Relaxed structures from a DFT study of an adlayer of Cp on Si-terminated Mo3Si(110)

They can include metastable forms and reference structures, such as a clean host or a free molecule. Learned potentials proposed many of the starting structures, and made any amorphous part.

A slab (C5H5Mo72Si36), relaxed in rev-vdW-DF2 with the first 48 atoms held:
118
Lattice="14.6733 0 0 -4.8911 13.8341 0 0 0 25" pbc="T T F"
Si 7.337 0 6
Si 3.261 1.153 6
Si -0.815 2.306 6
Si 9.782 3.459 6
Si 5.706 4.611 6
Si 1.63 5.764 6
Si -2.446 6.917 6
Si 8.152 8.07 6
Si 4.076 9.223 6
Si 0 10.376 6
Si -4.076 11.528 6
Si 6.522 12.681 6
Mo 0.815 0.288 6.865
Mo 9.782 0.865 6.865
Mo 7.337 2.594 6.865
Mo 1.63 3.17 6.865
Mo -0.815 4.9 6.865
Mo 8.152 5.476 6.865
Mo 5.706 7.205 6.865
Mo 0 7.782 6.865
Mo -2.446 9.511 6.865
Mo 6.521 10.087 6.865
Mo 4.076 11.817 6.865
Mo -1.63 12.393 6.865
Mo 5.299 0.576 7.729
Mo 12.635 0.576 7.729
Mo 4.484 2.882 7.729
Mo 11.82 2.882 7.729
Mo 3.668 5.188 7.729
Mo 11.005 5.188 7.729
Mo 2.853 7.493 7.729
Mo 10.19 7.493 7.729
Mo 2.038 9.799 7.729
Mo 9.375 9.799 7.729
Mo 1.223 12.105 7.729
Mo 8.559 12.105 7.729
Mo 8.152 0.288 8.594
Mo 2.446 0.865 8.594
Mo 0 2.594 8.594
Mo 8.967 3.17 8.594
Mo 6.522 4.9 8.594
Mo 0.815 5.476 8.594
Mo -1.63 7.205 8.594
Mo 7.337 7.782 8.594
Mo 4.891 9.511 8.594
Mo -0.815 10.087 8.594
Mo -3.261 11.817 8.594
Mo 5.706 12.393 8.594
Si 0.022 0.004 9.441
Si 10.588 1.151 9.428
Si 6.546 2.296 9.434
Si 2.433 3.45 9.436
Si -1.615 4.614 9.431
Si 8.954 5.761 9.431
Si 4.905 6.928 9.435
Si 0.796 8.079 9.438
Si -3.251 9.221 9.422
Si 7.322 10.374 9.435
Si 3.269 11.544 9.433
Si -0.817 12.679 9.424
Mo 4.171 1.448 10.306
Mo 12.95 1.982 10.322
Mo 10.697 3.784 10.317
Mo 4.794 4.29 10.311
Mo 2.541 6.088 10.304
Mo 11.314 6.596 10.318
Mo 9.063 8.396 10.322
Mo 3.161 8.932 10.318
Mo 0.908 10.738 10.337
Mo 9.686 11.208 10.316
Mo 7.434 13.006 10.317
Mo 1.53 13.488 10.393
Mo -2.061 10.947 11.138
Mo 1.224 1.729 11.155
Mo 8.586 1.754 11.151
Mo 0.408 4.03 11.157
Mo 7.752 4.051 11.156
Mo -0.413 6.33 11.154
Mo 6.935 6.349 11.155
Mo -1.248 8.625 11.155
Mo 6.124 8.652 11.151
Mo 5.297 10.956 11.171
Mo -2.828 13.261 11.183
Mo 4.503 13.267 11.155
Mo 5.785 2.101 12.039
Mo 11.343 1.417 12.107
Mo 3.195 3.725 12.108
Mo 12.307 4.344 12.11
Mo 9.705 6.032 12.111
Mo 4.133 6.651 12.098
Mo 1.546 8.308 12.077
Mo 10.673 8.963 12.104
Mo 8.079 10.641 12.107
Mo 9.047 13.571 12.107
Mo 2.649 11.267 12.205
Mo -0.167 12.89 12.276
Si 0.037 10.334 12.621
Si 7.355 0.079 12.693
Si 3.342 1.217 12.686
Si 13.79 2.276 12.69
Si 9.87 3.5 12.69
Si 5.631 4.608 12.682
Si 1.706 5.782 12.68
Si 12.14 6.876 12.69
Si 8.227 8.102 12.692
Si 4.032 9.156 12.685
Si 10.524 11.503 12.686
Si 6.611 12.712 12.689
C 0.385 11.51 14.374
C 0.459 12.997 14.382
C 1.783 11.015 14.548
C 1.937 13.39 14.487
C 2.668 12.082 14.556
H 2.016 9.995 14.846
H 3.732 12.005 14.787
H -0.412 11.054 14.979
H -0.241 13.526 15.033
H 7.072 0.276 15.282

A slab (C5H5Mo72Si36), relaxed in rev-vdW-DF2 with the first 48 atoms held:
118
Lattice="14.6733 0 0 -4.8911 13.8341 0 0 0 25" pbc="T T F"
Si 7.337 0 6
Si 3.261 1.153 6
Si -0.815 2.306 6
Si 9.782 3.459 6
Si 5.706 4.611 6
Si 1.63 5.764 6
Si -2.446 6.917 6
Si 8.152 8.07 6
Si 4.076 9.223 6
Si 0 10.376 6
Si -4.076 11.528 6
Si 6.522 12.681 6
Mo 0.815 0.288 6.865
Mo 9.782 0.865 6.865
Mo 7.337 2.594 6.865
Mo 1.63 3.17 6.865
Mo -0.815 4.9 6.865
Mo 8.152 5.476 6.865
Mo 5.706 7.205 6.865
Mo 0 7.782 6.865
Mo -2.446 9.511 6.865
Mo 6.521 10.087 6.865
Mo 4.076 11.817 6.865
Mo -1.63 12.393 6.865
Mo 5.299 0.576 7.729
Mo 12.635 0.576 7.729
Mo 4.484 2.882 7.729
Mo 11.82 2.882 7.729
Mo 3.668 5.188 7.729
Mo 11.005 5.188 7.729
Mo 2.853 7.493 7.729
Mo 10.19 7.493 7.729
Mo 2.038 9.799 7.729
Mo 9.375 9.799 7.729
Mo 1.223 12.105 7.729
Mo 8.559 12.105 7.729
Mo 8.152 0.288 8.594
Mo 2.446 0.865 8.594
Mo 0 2.594 8.594
Mo 8.967 3.17 8.594
Mo 6.522 4.9 8.594
Mo 0.815 5.476 8.594
Mo -1.63 7.205 8.594
Mo 7.337 7.782 8.594
Mo 4.891 9.511 8.594
Mo -0.815 10.087 8.594
Mo -3.261 11.817 8.594
Mo 5.706 12.393 8.594
Si 0.014 0.005 9.432
Si 10.584 1.152 9.434
Si 6.539 2.311 9.439
Si 2.428 3.456 9.435
Si -1.617 4.615 9.434
Si 8.951 5.758 9.437
Si 4.906 6.925 9.438
Si 0.799 8.065 9.436
Si -3.247 9.227 9.432
Si 7.322 10.37 9.434
Si -0.818 12.677 9.448
Si 3.27 11.529 9.451
Mo 4.165 1.48 10.305
Mo 12.948 1.981 10.322
Mo 10.693 3.779 10.32
Mo 4.793 4.294 10.315
Mo 2.542 6.088 10.314
Mo 11.314 6.592 10.317
Mo 9.062 8.393 10.319
Mo 3.164 8.915 10.32
Mo 0.916 10.692 10.309
Mo 9.684 11.204 10.317
Mo 7.434 13.004 10.318
Mo 1.56 13.504 10.335
Mo 4.493 13.264 11.146
Mo 1.22 1.728 11.16
Mo 8.566 1.727 11.162
Mo 0.405 4.034 11.162
Mo 7.743 4.035 11.16
Mo -0.413 6.337 11.158
Mo 6.93 6.341 11.162
Mo -1.23 8.645 11.156
Mo 6.119 8.648 11.159
Mo -2.045 10.948 11.157
Mo 5.302 10.956 11.16
Mo -2.863 13.258 11.161
Mo 11.338 1.416 12.113
Mo 5.772 2.043 12.08
Mo 3.188 3.72 12.104
Mo 12.301 4.348 12.11
Mo 9.709 6.027 12.112
Mo 4.142 6.649 12.111
Mo 1.539 8.326 12.095
Mo 10.67 8.959 12.107
Mo 8.079 10.638 12.11
Mo -0.085 12.94 12.059
Mo 9.04 13.573 12.108
Mo 2.578 11.288 12.178
Si 3.344 1.179 12.679
Si 13.778 2.277 12.691
Si 9.859 3.488 12.69
Si 5.628 4.581 12.685
Si 1.705 5.793 12.683
Si 12.148 6.889 12.687
Si 8.229 8.097 12.691
Si 3.999 9.177 12.679
Si 0.095 10.409 12.665
Si 10.517 11.499 12.688
Si 6.603 12.712 12.688
Si 7.296 0.018 12.78
H 4.183 11.76 14.41
C 3.171 12.109 14.608
C 2.799 13.539 14.739
H 8.453 0.448 14.999
C 2.106 11.346 15.081
H 2.098 10.263 15.17
C 1.497 13.53 15.396
C 1.068 12.231 15.54
H 5.818 0.591 15.639
H 0.103 11.913 15.931

A slab (C5H5Mo72Si36), relaxed in rev-vdW-DF2 with the first 48 atoms held:
118
Lattice="14.6733 0 0 -4.8911 13.8341 0 0 0 25" pbc="T T F"
Si 7.337 0 6
Si 3.261 1.153 6
Si -0.815 2.306 6
Si 9.782 3.459 6
Si 5.706 4.611 6
Si 1.63 5.764 6
Si -2.446 6.917 6
Si 8.152 8.07 6
Si 4.076 9.223 6
Si 0 10.376 6
Si -4.076 11.528 6
Si 6.522 12.681 6
Mo 0.815 0.288 6.865
Mo 9.782 0.865 6.865
Mo 7.337 2.594 6.865
Mo 1.63 3.17 6.865
Mo -0.815 4.9 6.865
Mo 8.152 5.476 6.865
Mo 5.706 7.205 6.865
Mo 0 7.782 6.865
Mo -2.446 9.511 6.865
Mo 6.521 10.087 6.865
Mo 4.076 11.817 6.865
Mo -1.63 12.393 6.865
Mo 5.299 0.576 7.729
Mo 12.635 0.576 7.729
Mo 4.484 2.882 7.729
Mo 11.82 2.882 7.729
Mo 3.668 5.188 7.729
Mo 11.005 5.188 7.729
Mo 2.853 7.493 7.729
Mo 10.19 7.493 7.729
Mo 2.038 9.799 7.729
Mo 9.375 9.799 7.729
Mo 1.223 12.105 7.729
Mo 8.559 12.105 7.729
Mo 8.152 0.288 8.594
Mo 2.446 0.865 8.594
Mo 0 2.594 8.594
Mo 8.967 3.17 8.594
Mo 6.522 4.9 8.594
Mo 0.815 5.476 8.594
Mo -1.63 7.205 8.594
Mo 7.337 7.782 8.594
Mo 4.891 9.511 8.594
Mo -0.815 10.087 8.594
Mo -3.261 11.817 8.594
Mo 5.706 12.393 8.594
Si 0.013 0.022 9.435
Si 10.595 1.154 9.425
Si 6.53 2.313 9.421
Si 2.435 3.455 9.427
Si -1.614 4.603 9.434
Si 8.958 5.747 9.439
Si 4.904 6.923 9.432
Si 0.803 8.062 9.435
Si -3.242 9.223 9.435
Si 7.321 10.375 9.436
Si 3.28 11.539 9.441
Si -0.826 12.677 9.431
Mo 4.174 1.475 10.32
Mo 10.715 3.748 10.336
Mo 4.797 4.287 10.322
Mo 2.543 6.085 10.318
Mo 11.335 6.568 10.318
Mo 9.063 8.392 10.305
Mo 3.164 8.9 10.317
Mo 0.916 10.699 10.317
Mo 9.686 11.204 10.312
Mo 7.414 13.025 10.306
Mo 1.536 13.511 10.317
Mo 12.929 1.999 10.392
Mo 1.257 1.727 11.15
Mo 8.537 1.718 11.139
Mo -1.21 8.649 11.15
Mo 0.427 4.04 11.158
Mo 7.713 4.035 11.153
Mo -0.405 6.336 11.169
Mo 6.92 6.346 11.156
Mo 6.111 8.65 11.156
Mo -2.026 10.95 11.155
Mo 5.299 10.952 11.154
Mo -2.837 13.249 11.158
Mo 4.504 13.271 11.182
Mo 9.08 13.532 12.04
Mo 5.782 2.044 12.108
Mo 3.187 3.718 12.109
Mo 9.685 6.038 12.077
Mo 4.154 6.662 12.107
Mo 1.561 8.331 12.108
Mo 10.656 8.954 12.098
Mo 8.087 10.639 12.108
Mo 2.522 11.27 12.105
Mo -0.07 12.94 12.109
Mo 12.399 4.431 12.203
Mo 11.234 1.4 12.275
Si 9.784 3.514 12.62
Si 3.351 1.174 12.693
Si -0.752 2.255 12.693
Si 5.616 4.589 12.692
Si 1.717 5.797 12.69
Si 12.152 6.942 12.685
Si 8.223 8.104 12.68
Si 4.001 9.201 12.687
Si 0.083 10.401 12.688
Si 10.537 11.485 12.682
Si 6.624 12.684 12.685
Si 2.372 13.806 12.686
C 11.784 1.712 14.38
C 10.788 2.821 14.373
C 13.179 2.339 14.485
C 11.563 4.086 14.547
C 12.923 3.816 14.554
H -0.973 4.546 14.785
H 11.101 5.024 14.846
H 11.574 0.862 15.034
H 9.883 2.674 14.98
H 13.82 1.936 15.284

A slab (C5H5Mo72Si36), relaxed in rev-vdW-DF2 with the first 48 atoms held:
118
Lattice="14.6733 0 0 -4.8911 13.8341 0 0 0 25" pbc="T T F"
Si 7.337 0 6
Si 3.261 1.153 6
Si -0.815 2.306 6
Si 9.782 3.459 6
Si 5.706 4.611 6
Si 1.63 5.764 6
Si -2.446 6.917 6
Si 8.152 8.07 6
Si 4.076 9.223 6
Si 0 10.376 6
Si -4.076 11.528 6
Si 6.522 12.681 6
Mo 0.815 0.288 6.865
Mo 9.782 0.865 6.865
Mo 7.337 2.594 6.865
Mo 1.63 3.17 6.865
Mo -0.815 4.9 6.865
Mo 8.152 5.476 6.865
Mo 5.706 7.205 6.865
Mo 0 7.782 6.865
Mo -2.446 9.511 6.865
Mo 6.521 10.087 6.865
Mo 4.076 11.817 6.865
Mo -1.63 12.393 6.865
Mo 5.299 0.576 7.729
Mo 12.635 0.576 7.729
Mo 4.484 2.882 7.729
Mo 11.82 2.882 7.729
Mo 3.668 5.188 7.729
Mo 11.005 5.188 7.729
Mo 2.853 7.493 7.729
Mo 10.19 7.493 7.729
Mo 2.038 9.799 7.729
Mo 9.375 9.799 7.729
Mo 1.223 12.105 7.729
Mo 8.559 12.105 7.729
Mo 8.152 0.288 8.594
Mo 2.446 0.865 8.594
Mo 0 2.594 8.594
Mo 8.967 3.17 8.594
Mo 6.522 4.9 8.594
Mo 0.815 5.476 8.594
Mo -1.63 7.205 8.594
Mo 7.337 7.782 8.594
Mo 4.891 9.511 8.594
Mo -0.815 10.087 8.594
Mo -3.261 11.817 8.594
Mo 5.706 12.393 8.594
Si 10.583 1.151 9.435
Si 6.53 2.321 9.433
Si 2.444 3.457 9.424
Si -1.609 4.615 9.441
Si 8.957 5.762 9.429
Si 4.915 6.907 9.434
Si 0.803 8.061 9.436
Si -3.245 9.226 9.431
Si 7.324 10.373 9.431
Si 3.275 11.539 9.435
Si -0.834 12.69 9.438
Si -4.882 13.832 9.421
Mo 4.169 1.514 10.337
Mo 12.946 1.985 10.316
Mo 10.695 3.783 10.317
Mo 2.541 6.059 10.306
Mo 11.319 6.593 10.322
Mo 9.067 8.395 10.317
Mo 3.164 8.901 10.311
Mo 0.911 10.699 10.305
Mo 9.684 11.207 10.318
Mo 7.432 13.007 10.322
Mo 1.531 13.543 10.317
Mo 4.791 4.265 10.393
Mo 1.199 1.724 11.137
Mo 8.558 1.733 11.171
Mo 0.432 4.038 11.183
Mo 7.763 4.044 11.156
Mo -0.406 6.341 11.155
Mo 6.955 6.365 11.152
Mo -1.222 8.641 11.158
Mo 6.122 8.662 11.156
Mo -2.043 10.941 11.155
Mo 5.305 10.96 11.155
Mo -2.879 13.236 11.154
Mo 4.493 13.263 11.151
Mo 4.154 6.711 12.04
Mo 11.339 1.418 12.107
Mo 12.308 4.348 12.107
Mo 9.713 6.028 12.107
Mo 1.565 8.336 12.108
Mo 10.677 8.955 12.11
Mo 8.074 10.643 12.111
Mo 2.503 11.262 12.098
Mo -0.085 12.918 12.076
Mo 9.042 13.574 12.104
Mo 5.909 2.042 12.204
Mo 3.092 3.666 12.275
Si 3.296 1.11 12.619
Si 13.784 2.28 12.686
Si 9.871 3.489 12.689
Si 5.723 4.688 12.693
Si 1.712 5.827 12.686
Si 12.159 6.887 12.69
Si 8.239 8.111 12.69
Si 4.001 9.219 12.682
Si 0.076 10.393 12.68
Si 10.51 11.487 12.689
Si 6.596 12.713 12.692
Si 2.401 13.767 12.685
C 3.638 2.281 14.371
C 3.716 3.768 14.38
C 5.035 1.782 14.547
C 5.196 4.157 14.485
C 5.924 2.847 14.555
H 5.265 0.762 14.844
H 6.987 2.766 14.789
H 2.839 1.828 14.976
H 3.018 4.298 15.032
H 5.441 4.873 15.284

A slab (C5H5Mo72Si36), relaxed in rev-vdW-DF2 with the first 48 atoms held:
118
Lattice="14.6733 0 0 -4.8911 13.8341 0 0 0 25" pbc="T T F"
Si 7.337 0 6
Si 3.261 1.153 6
Si -0.815 2.306 6
Si 9.782 3.459 6
Si 5.706 4.611 6
Si 1.63 5.764 6
Si -2.446 6.917 6
Si 8.152 8.07 6
Si 4.076 9.223 6
Si 0 10.376 6
Si -4.076 11.528 6
Si 6.522 12.681 6
Mo 0.815 0.288 6.865
Mo 9.782 0.865 6.865
Mo 7.337 2.594 6.865
Mo 1.63 3.17 6.865
Mo -0.815 4.9 6.865
Mo 8.152 5.476 6.865
Mo 5.706 7.205 6.865
Mo 0 7.782 6.865
Mo -2.446 9.511 6.865
Mo 6.521 10.087 6.865
Mo 4.076 11.817 6.865
Mo -1.63 12.393 6.865
Mo 5.299 0.576 7.729
Mo 12.635 0.576 7.729
Mo 4.484 2.882 7.729
Mo 11.82 2.882 7.729
Mo 3.668 5.188 7.729
Mo 11.005 5.188 7.729
Mo 2.853 7.493 7.729
Mo 10.19 7.493 7.729
Mo 2.038 9.799 7.729
Mo 9.375 9.799 7.729
Mo 1.223 12.105 7.729
Mo 8.559 12.105 7.729
Mo 8.152 0.288 8.594
Mo 2.446 0.865 8.594
Mo 0 2.594 8.594
Mo 8.967 3.17 8.594
Mo 6.522 4.9 8.594
Mo 0.815 5.476 8.594
Mo -1.63 7.205 8.594
Mo 7.337 7.782 8.594
Mo 4.891 9.511 8.594
Mo -0.815 10.087 8.594
Mo -3.261 11.817 8.594
Mo 5.706 12.393 8.594
Si 0.016 0.006 9.438
Si 10.583 1.149 9.435
Si 6.539 2.309 9.436
Si 2.428 3.453 9.439
Si -1.616 4.613 9.434
Si 8.952 5.758 9.433
Si 4.899 6.922 9.44
Si 0.809 8.068 9.449
Si -3.246 9.23 9.433
Si 7.323 10.371 9.434
Si 3.277 11.532 9.437
Si -0.83 12.673 9.438
Mo 4.174 1.471 10.315
Mo 12.948 1.983 10.321
Mo 10.694 3.782 10.321
Mo 4.8 4.284 10.307
Mo 2.519 6.093 10.334
Mo 11.315 6.592 10.311
Mo 9.066 8.393 10.316
Mo 3.158 8.906 10.318
Mo 0.915 10.683 10.322
Mo 9.687 11.206 10.32
Mo 7.435 13.005 10.318
Mo 1.534 13.509 10.316
Mo 1.226 1.731 11.162
Mo 8.562 1.729 11.162
Mo 0.402 4.037 11.159
Mo 7.748 4.036 11.161
Mo -0.412 6.336 11.15
Mo 6.94 6.341 11.159
Mo -1.225 8.645 11.155
Mo 6.122 8.652 11.156
Mo -2.042 10.951 11.16
Mo 5.304 10.951 11.16
Mo -2.854 13.259 11.162
Mo 4.487 13.258 11.161
Mo 4.177 6.662 12.04
Mo 11.339 1.415 12.11
Mo 5.78 2.045 12.104
Mo 3.195 3.729 12.091
Mo 12.301 4.35 12.111
Mo 9.719 6.029 12.109
Mo 10.671 8.959 12.11
Mo 8.079 10.638 12.109
Mo 2.536 11.266 12.103
Mo -0.068 12.954 12.114
Mo 9.039 13.57 12.113
Mo 1.469 8.312 12.171
Si 3.339 1.188 12.686
Si 13.781 2.276 12.688
Si 9.863 3.488 12.691
Si 5.625 4.588 12.682
Si 12.158 6.892 12.677
Si 8.234 8.098 12.686
Si 3.984 9.18 12.682
Si 0.076 10.43 12.675
Si 10.52 11.501 12.691
Si 6.601 12.709 12.688
Si 2.37 13.804 12.684
Si 1.657 5.748 12.776
C 1.207 7.623 14.697
H 2.024 8.348 14.709
C 1.398 6.149 14.758
C -0.115 7.883 15.05
H -0.572 8.87 15.108
C 0.125 5.616 15.197
H 2.329 5.745 15.174
H -0.083 4.556 15.335
C -0.781 6.653 15.333
H -1.824 6.555 15.631

A slab (C15H15Mo72Si36), relaxed in rev-vdW-DF2 with the first 48 atoms held:
138
Lattice="14.6733 0 0 -4.8911 13.8341 0 0 0 25" pbc="T T F"
Si 7.337 0 6
Si 3.261 1.153 6
Si -0.815 2.306 6
Si 9.782 3.459 6
Si 5.706 4.611 6
Si 1.63 5.764 6
Si -2.446 6.917 6
Si 8.152 8.07 6
Si 4.076 9.223 6
Si 0 10.376 6
Si -4.076 11.528 6
Si 6.522 12.681 6
Mo 0.815 0.288 6.865
Mo 9.782 0.865 6.865
Mo 7.337 2.594 6.865
Mo 1.63 3.17 6.865
Mo -0.815 4.9 6.865
Mo 8.152 5.476 6.865
Mo 5.706 7.205 6.865
Mo 0 7.782 6.865
Mo -2.446 9.511 6.865
Mo 6.521 10.087 6.865
Mo 4.076 11.817 6.865
Mo -1.63 12.393 6.865
Mo 5.299 0.576 7.729
Mo 12.635 0.576 7.729
Mo 4.484 2.882 7.729
Mo 11.82 2.882 7.729
Mo 3.668 5.188 7.729
Mo 11.005 5.188 7.729
Mo 2.853 7.493 7.729
Mo 10.19 7.493 7.729
Mo 2.038 9.799 7.729
Mo 9.375 9.799 7.729
Mo 1.223 12.105 7.729
Mo 8.559 12.105 7.729
Mo 8.152 0.288 8.594
Mo 2.446 0.865 8.594
Mo 0 2.594 8.594
Mo 8.967 3.17 8.594
Mo 6.522 4.9 8.594
Mo 0.815 5.476 8.594
Mo -1.63 7.205 8.594
Mo 7.337 7.782 8.594
Mo 4.891 9.511 8.594
Mo -0.815 10.087 8.594
Mo -3.261 11.817 8.594
Mo 5.706 12.393 8.594
Si 10.585 1.142 9.436
Si 6.527 2.314 9.43
Si 2.445 3.463 9.419
Si -1.614 4.624 9.436
Si 8.957 5.775 9.426
Si 4.905 6.916 9.428
Si 0.806 8.078 9.433
Si -3.257 9.234 9.42
Si 7.341 10.373 9.404
Si 3.265 11.531 9.429
Si -0.827 12.676 9.432
Si -4.878 13.818 9.417
Mo 4.169 1.518 10.329
Mo 12.942 1.987 10.309
Mo 10.696 3.782 10.303
Mo 2.522 6.084 10.304
Mo 11.316 6.625 10.321
Mo 9.065 8.436 10.343
Mo 3.145 8.941 10.327
Mo 7.429 12.979 10.309
Mo 1.556 13.518 10.304
Mo 4.791 4.269 10.378
Mo 0.929 10.682 10.377
Mo 9.675 11.185 10.39
Mo 1.199 1.744 11.129
Mo 7.761 4.03 11.145
Mo 6.942 6.339 11.139
Mo 6.131 8.661 11.132
Mo -2.058 10.953 11.142
Mo -2.867 13.271 11.143
Mo 8.561 1.729 11.155
Mo 0.423 4.045 11.16
Mo -0.4 6.35 11.15
Mo -1.242 8.64 11.161
Mo 5.35 10.976 11.156
Mo 4.477 13.252 11.163
Mo 4.179 6.7 12.003
Mo -0.117 12.958 12.006
Mo 9.042 13.635 12.036
Mo 11.342 1.419 12.101
Mo 12.291 4.345 12.094
Mo 9.694 5.995 12.072
Mo 5.908 2.039 12.196
Mo 1.461 8.26 12.195
Mo 10.808 8.957 12.207
Mo 3.113 3.688 12.266
Mo 7.988 10.6 12.275
Mo 2.604 11.276 12.265
Si 3.295 1.143 12.614
Si 8.207 8.034 12.631
Si 4.073 9.193 12.609
Si 13.787 2.306 12.682
Si 9.866 3.473 12.682
Si 5.721 4.671 12.688
Si 1.706 5.778 12.68
Si 12.184 6.843 12.69
Si -0.055 10.42 12.689
Si -4.081 11.602 12.697
Si 6.596 12.75 12.691
Si 2.39 13.79 12.677
C 3.643 2.286 14.372
C 3.74 3.776 14.374
C 8.543 9.177 14.379
C 3.058 9.874 14.369
C 8.607 10.672 14.378
C 2.048 10.968 14.375
C 5.036 1.776 14.543
C 5.938 2.83 14.54
C 5.224 4.152 14.485
C 2.299 8.599 14.535
C 0.933 8.852 14.537
C 0.657 10.329 14.488
C 10.087 11.074 14.492
C 9.945 8.695 14.558
C 10.823 9.767 14.561
H 5.257 0.752 14.834
H 7.002 2.737 14.767
H 2.771 7.665 14.828
H 10.185 7.674 14.844
H 0.167 8.108 14.764
H -2.785 9.693 14.786
H 2.845 1.847 14.988
H 3.048 4.308 15.031
H 7.757 8.722 15
H 3.958 10.032 14.982
H 7.909 11.193 15.039
H 2.253 11.821 15.026
H 5.476 4.853 15.296
H 0.028 10.714 15.306
H 10.322 11.789 15.295

A slab (C15H15Mo72Si36), relaxed in rev-vdW-DF2 with the first 48 atoms held:
138
Lattice="14.6733 0 0 -4.8911 13.8341 0 0 0 25" pbc="T T F"
Si 7.337 0 6
Si 3.261 1.153 6
Si -0.815 2.306 6
Si 9.782 3.459 6
Si 5.706 4.611 6
Si 1.63 5.764 6
Si -2.446 6.917 6
Si 8.152 8.07 6
Si 4.076 9.223 6
Si 0 10.376 6
Si -4.076 11.528 6
Si 6.522 12.681 6
Mo 0.815 0.288 6.865
Mo 9.782 0.865 6.865
Mo 7.337 2.594 6.865
Mo 1.63 3.17 6.865
Mo -0.815 4.9 6.865
Mo 8.152 5.476 6.865
Mo 5.706 7.205 6.865
Mo 0 7.782 6.865
Mo -2.446 9.511 6.865
Mo 6.521 10.087 6.865
Mo 4.076 11.817 6.865
Mo -1.63 12.393 6.865
Mo 5.299 0.576 7.729
Mo 12.635 0.576 7.729
Mo 4.484 2.882 7.729
Mo 11.82 2.882 7.729
Mo 3.668 5.188 7.729
Mo 11.005 5.188 7.729
Mo 2.853 7.493 7.729
Mo 10.19 7.493 7.729
Mo 2.038 9.799 7.729
Mo 9.375 9.799 7.729
Mo 1.223 12.105 7.729
Mo 8.559 12.105 7.729
Mo 8.152 0.288 8.594
Mo 2.446 0.865 8.594
Mo 0 2.594 8.594
Mo 8.967 3.17 8.594
Mo 6.522 4.9 8.594
Mo 0.815 5.476 8.594
Mo -1.63 7.205 8.594
Mo 7.337 7.782 8.594
Mo 4.891 9.511 8.594
Mo -0.815 10.087 8.594
Mo -3.261 11.817 8.594
Mo 5.706 12.393 8.594
Si 0.011 0.004 9.431
Si 10.588 1.149 9.448
Si 6.527 2.302 9.447
Si 2.443 3.457 9.444
Si -1.629 4.619 9.446
Si 8.956 5.762 9.431
Si 4.9 6.936 9.44
Si 0.798 8.081 9.431
Si -3.251 9.222 9.426
Si 7.328 10.365 9.42
Si 3.26 11.53 9.423
Si -0.829 12.661 9.435
Mo 4.172 1.471 10.306
Mo 12.954 2.001 10.329
Mo 10.692 3.789 10.31
Mo 4.819 4.284 10.32
Mo 2.519 6.118 10.305
Mo 11.324 6.584 10.325
Mo 9.061 8.393 10.323
Mo 3.139 8.942 10.335
Mo 9.684 11.198 10.318
Mo 7.428 12.995 10.305
Mo 1.55 13.502 10.306
Mo 0.927 10.684 10.392
Mo 8.553 1.731 11.149
Mo 0.396 4.032 11.132
Mo 7.749 4.034 11.136
Mo -2.076 10.951 11.146
Mo 5.318 10.963 11.137
Mo 1.207 1.732 11.151
Mo -0.407 6.342 11.166
Mo 6.936 6.33 11.154
Mo -1.241 8.642 11.154
Mo 6.143 8.644 11.153
Mo 4.461 13.241 11.178
Mo -2.874 13.265 11.153
Mo 3.194 3.724 12.049
Mo -0.127 12.979 12.032
Mo 11.331 1.409 12.056
Mo 9.684 6.013 12.099
Mo 4.163 6.641 12.057
Mo 10.664 8.965 12.113
Mo 8.076 10.638 12.106
Mo 9.03 13.571 12.083
Mo 5.823 2.065 12.169
Mo 12.355 4.371 12.173
Mo 1.456 8.248 12.2
Mo 2.619 11.278 12.275
Si 4.076 9.165 12.618
Si 3.339 1.203 12.669
Si 9.877 3.489 12.669
Si 1.716 5.735 12.676
Si 12.128 6.901 12.684
Si 8.239 8.089 12.694
Si -0.066 10.425 12.69
Si 10.504 11.511 12.692
Si 6.598 12.712 12.681
Si 2.342 13.811 12.675
Si 13.829 2.266 12.776
Si 5.664 4.618 12.772
H 7.456 2.541 14.383
H -0.768 5.027 14.381
C 3.071 9.843 14.368
C 2.077 10.957 14.377
C 2.289 8.582 14.538
C 0.93 8.858 14.545
C 0.678 10.336 14.482
C 6.456 2.906 14.618
C -1.317 4.115 14.612
C -0.688 2.78 14.737
C 6.106 4.341 14.738
H 2.747 7.64 14.832
H 0.149 8.131 14.776
H 0.383 2.693 14.954
H 6.884 5.082 14.952
H 3.97 9.987 14.986
H 2.291 11.801 15.037
C 5.393 2.163 15.123
C 12.059 4.025 15.112
H 5.363 1.079 15.204
H 11.356 4.85 15.193
H 0.04 10.737 15.284
C 12.996 1.96 15.421
C 4.824 4.358 15.427
C 11.838 2.686 15.586
C 4.38 3.066 15.598
H 13.133 0.906 15.661
H 4.27 5.263 15.672
H 10.9 2.312 15.992
H 3.418 2.767 16.012
